Relaxed structures from a DFT study of the reaction Si2H6(g) → Si2H5* + H* (dissociative adsorption) at the two atoms of one dimer (bare Si and bare Si) on clean Si(001)-2×1, strained by +1.5% in its plane

They can include metastable forms and reference structures, such as a clean host or a free molecule. Learned potentials proposed many of the starting structures, and made any amorphous part.

A slab (H38Si114), relaxed in r2SCAN+rVV10 with the first 64 atoms held:
152
Lattice="15.6054 0 0 0 15.6054 0 0 0 27.5" pbc="T T F"
H 1.951 0.807 6
H 5.852 0.807 6
H 9.753 0.807 6
H 13.655 0.807 6
H 1.951 3.094 6
H 5.852 3.094 6
H 9.753 3.094 6
H 13.655 3.094 6
H 1.951 4.708 6
H 5.852 4.708 6
H 9.753 4.708 6
H 13.655 4.708 6
H 1.951 6.996 6
H 5.852 6.996 6
H 9.753 6.996 6
H 13.655 6.996 6
H 1.951 8.61 6
H 5.852 8.61 6
H 9.753 8.61 6
H 13.655 8.61 6
H 1.951 10.897 6
H 5.852 10.897 6
H 9.753 10.897 6
H 13.655 10.897 6
H 1.951 12.511 6
H 5.852 12.511 6
H 9.753 12.511 6
H 13.655 12.511 6
H 1.951 14.798 6
H 5.852 14.798 6
H 9.753 14.798 6
H 13.655 14.798 6
Si 1.951 1.951 6.955
Si 5.852 1.951 6.955
Si 9.753 1.951 6.955
Si 13.655 1.951 6.955
Si 1.951 5.852 6.955
Si 5.852 5.852 6.955
Si 9.753 5.852 6.955
Si 13.655 5.852 6.955
Si 1.951 9.753 6.955
Si 5.852 9.753 6.955
Si 9.753 9.753 6.955
Si 13.655 9.753 6.955
Si 1.951 13.655 6.955
Si 5.852 13.655 6.955
Si 9.753 13.655 6.955
Si 13.655 13.655 6.955
Si 0 1.951 8.3
Si 3.901 1.951 8.3
Si 7.803 1.951 8.3
Si 11.704 1.951 8.3
Si 0 5.852 8.3
Si 3.901 5.852 8.3
Si 7.803 5.852 8.3
Si 11.704 5.852 8.3
Si 0 9.753 8.3
Si 3.901 9.753 8.3
Si 7.803 9.753 8.3
Si 11.704 9.753 8.3
Si 0 13.655 8.3
Si 3.901 13.655 8.3
Si 7.803 13.655 8.3
Si 11.704 13.655 8.3
Si 3.966 0 9.639
Si 7.787 0 9.644
Si 11.765 0 9.641
Si 15.589 0 9.645
Si 3.918 3.902 9.646
Si 7.743 3.902 9.641
Si 11.721 3.9 9.643
Si 15.542 3.902 9.64
Si 3.966 7.803 9.637
Si 7.79 7.803 9.643
Si 11.769 7.803 9.636
Si 15.588 7.802 9.642
Si 3.917 11.704 9.645
Si 7.742 11.703 9.641
Si 11.717 11.704 9.645
Si 15.539 11.704 9.638
Si 1.986 0 10.879
Si 9.783 -0.001 10.883
Si 1.917 3.903 10.882
Si 9.726 3.902 10.882
Si 1.984 7.801 10.873
Si 9.791 7.803 10.877
Si 1.914 11.704 10.877
Si 9.721 11.699 10.888
Si 5.881 0.001 11.091
Si 13.681 0.001 11.09
Si 5.827 3.903 11.091
Si 13.626 3.903 11.09
Si 5.88 7.803 11.085
Si 13.681 7.803 11.088
Si 5.826 11.703 11.091
Si 13.624 11.704 11.088
Si 9.751 1.95 12.19
Si 1.952 1.951 12.188
Si 1.952 5.856 12.188
Si 9.762 5.851 12.18
Si 1.943 9.749 12.179
Si 9.754 9.749 12.19
Si 1.95 13.654 12.187
Si 9.751 13.654 12.191
Si 5.855 1.952 12.489
Si 13.65 1.952 12.488
Si 5.86 5.857 12.487
Si 13.643 5.854 12.487
Si 5.854 9.75 12.486
Si 13.642 9.753 12.484
Si 5.854 13.654 12.489
Si 13.651 13.655 12.487
Si 3.786 1.848 13.716
Si 11.581 1.855 13.716
Si 0.116 2.054 13.715
Si 7.92 2.059 13.72
Si 0.11 5.751 13.71
Si 7.946 5.766 13.684
Si 3.789 5.959 13.715
Si 11.581 5.976 13.725
Si 11.582 9.63 13.725
Si 3.778 9.651 13.699
Si 7.932 9.834 13.699
Si 0.107 9.858 13.706
Si 7.919 13.549 13.722
Si 0.115 13.552 13.714
Si 3.785 13.76 13.716
Si 11.584 13.754 13.716
Si 0.998 0.001 14.441
Si 8.799 0.001 14.443
Si 2.906 3.904 14.437
Si 10.705 3.92 14.429
Si 0.98 7.806 14.437
Si 2.9 11.704 14.431
Si 10.715 11.688 14.428
Si 8.749 7.799 14.596
Si 3.228 0.001 15.134
Si 11.025 0.001 15.125
Si 0.677 3.905 15.126
Si 8.477 3.924 15.115
Si 3.214 7.81 15.122
Si 0.674 11.701 15.126
Si 8.488 11.685 15.109
Si 11.077 7.804 15.211
H 6.06 6.67 16.075
H 5.48 10.357 16.18
H 8.152 7.87 16.28
Si 6.793 7.574 16.988
Si 5.8 9.645 17.441
H 7.241 6.842 18.197
H 4.563 9.386 18.217
H 6.753 10.438 18.254

A slab (H38Si114), relaxed in r2SCAN+rVV10 with the first 64 atoms held:
152
Lattice="15.6054 0 0 0 15.6054 0 0 0 27.5" pbc="T T F"
H 1.951 0.807 6
H 5.852 0.807 6
H 9.753 0.807 6
H 13.655 0.807 6
H 1.951 3.094 6
H 5.852 3.094 6
H 9.753 3.094 6
H 13.655 3.094 6
H 1.951 4.708 6
H 5.852 4.708 6
H 9.753 4.708 6
H 13.655 4.708 6
H 1.951 6.996 6
H 5.852 6.996 6
H 9.753 6.996 6
H 13.655 6.996 6
H 1.951 8.61 6
H 5.852 8.61 6
H 9.753 8.61 6
H 13.655 8.61 6
H 1.951 10.897 6
H 5.852 10.897 6
H 9.753 10.897 6
H 13.655 10.897 6
H 1.951 12.511 6
H 5.852 12.511 6
H 9.753 12.511 6
H 13.655 12.511 6
H 1.951 14.798 6
H 5.852 14.798 6
H 9.753 14.798 6
H 13.655 14.798 6
Si 1.951 1.951 6.955
Si 5.852 1.951 6.955
Si 9.753 1.951 6.955
Si 13.655 1.951 6.955
Si 1.951 5.852 6.955
Si 5.852 5.852 6.955
Si 9.753 5.852 6.955
Si 13.655 5.852 6.955
Si 1.951 9.753 6.955
Si 5.852 9.753 6.955
Si 9.753 9.753 6.955
Si 13.655 9.753 6.955
Si 1.951 13.655 6.955
Si 5.852 13.655 6.955
Si 9.753 13.655 6.955
Si 13.655 13.655 6.955
Si 0 1.951 8.3
Si 3.901 1.951 8.3
Si 7.803 1.951 8.3
Si 11.704 1.951 8.3
Si 0 5.852 8.3
Si 3.901 5.852 8.3
Si 7.803 5.852 8.3
Si 11.704 5.852 8.3
Si 0 9.753 8.3
Si 3.901 9.753 8.3
Si 7.803 9.753 8.3
Si 11.704 9.753 8.3
Si 0 13.655 8.3
Si 3.901 13.655 8.3
Si 7.803 13.655 8.3
Si 11.704 13.655 8.3
Si 3.963 0 9.637
Si 7.79 0 9.642
Si 11.767 0 9.639
Si 15.589 0 9.647
Si 3.927 3.901 9.645
Si 7.752 3.902 9.647
Si 11.717 3.899 9.644
Si 15.547 3.899 9.636
Si 3.962 7.803 9.636
Si 7.773 7.804 9.635
Si 11.75 7.803 9.64
Si 15.589 7.803 9.644
Si 3.924 11.703 9.647
Si 7.751 11.703 9.648
Si 11.718 11.706 9.644
Si 15.546 11.706 9.637
Si 1.985 0 10.882
Si 9.788 0.002 10.879
Si 1.924 3.897 10.872
Si 9.732 3.899 10.903
Si 1.983 7.802 10.88
Si 9.762 7.807 10.877
Si 1.92 11.703 10.878
Si 9.732 11.711 10.903
Si 5.878 -0.001 11.081
Si 13.679 0.001 11.093
Si 5.834 3.908 11.096
Si 13.63 3.892 11.079
Si 5.869 7.805 11.086
Si 13.672 7.803 11.077
Si 5.832 11.697 11.097
Si 13.629 11.715 11.08
Si 9.759 1.942 12.198
Si 1.95 1.953 12.189
Si 1.956 5.845 12.177
Si 9.693 5.865 12.185
Si 9.697 9.747 12.19
Si 1.95 9.753 12.189
Si 1.95 13.653 12.186
Si 9.759 13.669 12.197
Si 5.851 1.945 12.477
Si 13.651 1.952 12.494
Si 13.671 5.847 12.462
Si 5.868 5.862 12.492
Si 5.864 9.745 12.495
Si 13.671 9.758 12.463
Si 5.848 13.659 12.48
Si 13.649 13.656 12.495
Si 3.79 1.846 13.711
Si 11.588 1.828 13.733
Si 7.911 2.034 13.71
Si 0.116 2.056 13.719
Si 0.126 5.741 13.7
Si 7.925 5.892 13.733
Si 11.584 5.855 13.651
Si 3.792 5.958 13.703
Si 3.788 9.648 13.712
Si 7.924 9.719 13.733
Si 11.591 9.758 13.66
Si 0.116 9.859 13.716
Si 0.116 13.551 13.714
Si 7.911 13.573 13.71
Si 3.783 13.755 13.713
Si 11.585 13.781 13.734
Si 0.997 0 14.439
Si 8.81 0.001 14.448
Si 2.921 3.904 14.429
Si 10.646 3.854 14.413
Si 0.99 7.799 14.43
Si 2.905 11.699 14.44
Si 10.646 11.756 14.421
Si 10.618 7.807 14.573
Si 8.44 3.938 15.025
Si 8.438 11.671 15.028
Si 3.224 -0.001 15.125
Si 0.69 3.906 15.13
Si 3.216 7.798 15.121
Si 8.334 7.807 15.106
Si 0.673 11.706 15.134
Si 11.037 0.003 15.168
H 13.425 4.882 16.141
H 11.53 7.933 16.156
H 14.759 6.821 16.78
Si 13.676 5.893 17.196
Si 11.704 7.127 17.468
H 10.483 6.305 17.602
H 14.022 5.231 18.476
H 11.743 8.202 18.49

A slab (H38Si114), relaxed in r2SCAN+rVV10 with the first 64 atoms held:
152
Lattice="15.6054 0 0 0 15.6054 0 0 0 27.5" pbc="T T F"
H 1.951 0.807 6
H 5.852 0.807 6
H 9.753 0.807 6
H 13.655 0.807 6
H 1.951 3.094 6
H 5.852 3.094 6
H 9.753 3.094 6
H 13.655 3.094 6
H 1.951 4.708 6
H 5.852 4.708 6
H 9.753 4.708 6
H 13.655 4.708 6
H 1.951 6.996 6
H 5.852 6.996 6
H 9.753 6.996 6
H 13.655 6.996 6
H 1.951 8.61 6
H 5.852 8.61 6
H 9.753 8.61 6
H 13.655 8.61 6
H 1.951 10.897 6
H 5.852 10.897 6
H 9.753 10.897 6
H 13.655 10.897 6
H 1.951 12.511 6
H 5.852 12.511 6
H 9.753 12.511 6
H 13.655 12.511 6
H 1.951 14.798 6
H 5.852 14.798 6
H 9.753 14.798 6
H 13.655 14.798 6
Si 1.951 1.951 6.955
Si 5.852 1.951 6.955
Si 9.753 1.951 6.955
Si 13.655 1.951 6.955
Si 1.951 5.852 6.955
Si 5.852 5.852 6.955
Si 9.753 5.852 6.955
Si 13.655 5.852 6.955
Si 1.951 9.753 6.955
Si 5.852 9.753 6.955
Si 9.753 9.753 6.955
Si 13.655 9.753 6.955
Si 1.951 13.655 6.955
Si 5.852 13.655 6.955
Si 9.753 13.655 6.955
Si 13.655 13.655 6.955
Si 0 1.951 8.3
Si 3.901 1.951 8.3
Si 7.803 1.951 8.3
Si 11.704 1.951 8.3
Si 0 5.852 8.3
Si 3.901 5.852 8.3
Si 7.803 5.852 8.3
Si 11.704 5.852 8.3
Si 0 9.753 8.3
Si 3.901 9.753 8.3
Si 7.803 9.753 8.3
Si 11.704 9.753 8.3
Si 0 13.655 8.3
Si 3.901 13.655 8.3
Si 7.803 13.655 8.3
Si 11.704 13.655 8.3
Si 3.964 0 9.638
Si 7.787 0 9.643
Si 11.764 0 9.641
Si 15.588 0 9.644
Si 3.917 3.902 9.645
Si 7.743 3.902 9.641
Si 11.721 3.9 9.643
Si 15.542 3.902 9.64
Si 3.965 7.803 9.636
Si 7.79 7.802 9.644
Si 11.77 7.803 9.637
Si 15.59 7.803 9.644
Si 3.916 11.704 9.645
Si 7.742 11.703 9.641
Si 11.718 11.704 9.645
Si 15.54 11.704 9.64
Si 1.984 0 10.878
Si 9.783 -0.001 10.883
Si 1.917 3.903 10.881
Si 9.725 3.902 10.88
Si 1.986 7.803 10.877
Si 9.792 7.803 10.877
Si 1.915 11.703 10.88
Si 9.722 11.7 10.886
Si 5.879 0 11.088
Si 13.68 0 11.09
Si 5.825 3.903 11.089
Si 13.627 3.904 11.09
Si 5.878 7.803 11.084
Si 13.683 7.803 11.089
Si 5.824 11.704 11.089
Si 13.625 11.702 11.091
Si 1.949 1.95 12.187
Si 9.75 1.951 12.189
Si 9.762 5.849 12.179
Si 1.952 5.854 12.188
Si 1.949 9.752 12.187
Si 9.756 9.75 12.189
Si 1.949 13.655 12.186
Si 9.75 13.655 12.189
Si 5.85 1.95 12.484
Si 13.652 1.951 12.486
Si 5.854 5.857 12.484
Si 13.647 5.854 12.489
Si 5.85 9.751 12.483
Si 13.644 9.752 12.489
Si 5.851 13.655 12.487
Si 13.65 13.654 12.488
Si 3.784 1.848 13.713
Si 11.584 1.855 13.714
Si 0.114 2.051 13.714
Si 7.913 2.054 13.714
Si 0.114 5.754 13.712
Si 7.94 5.767 13.676
Si 3.788 5.959 13.716
Si 11.583 5.975 13.726
Si 11.581 9.631 13.729
Si 3.784 9.651 13.713
Si 7.927 9.84 13.688
Si 0.111 9.854 13.713
Si 0.114 13.553 13.714
Si 7.915 13.551 13.717
Si 3.783 13.759 13.713
Si 11.581 13.751 13.715
Si 0.998 -0.001 14.441
Si 8.794 0.001 14.442
Si 2.908 3.904 14.438
Si 10.711 3.918 14.426
Si 0.994 7.805 14.443
Si 2.904 11.705 14.438
Si 10.708 11.687 14.431
Si 8.736 7.804 14.586
Si 3.227 0.001 15.129
Si 11.021 0.001 15.118
Si 0.679 3.903 15.119
Si 8.475 3.918 15.101
Si 3.226 7.806 15.134
Si 0.676 11.703 15.123
Si 8.479 11.686 15.1
Si 11.061 7.803 15.205
H 8.025 7.949 16.201
H 6.197 6.355 16.302
Si 7.145 7.093 17.166
H 9.896 5.624 17.757
H 6.439 8.178 17.892
Si 8.625 5.838 18.48
H 7.976 4.551 18.823
H 8.877 6.624 19.716
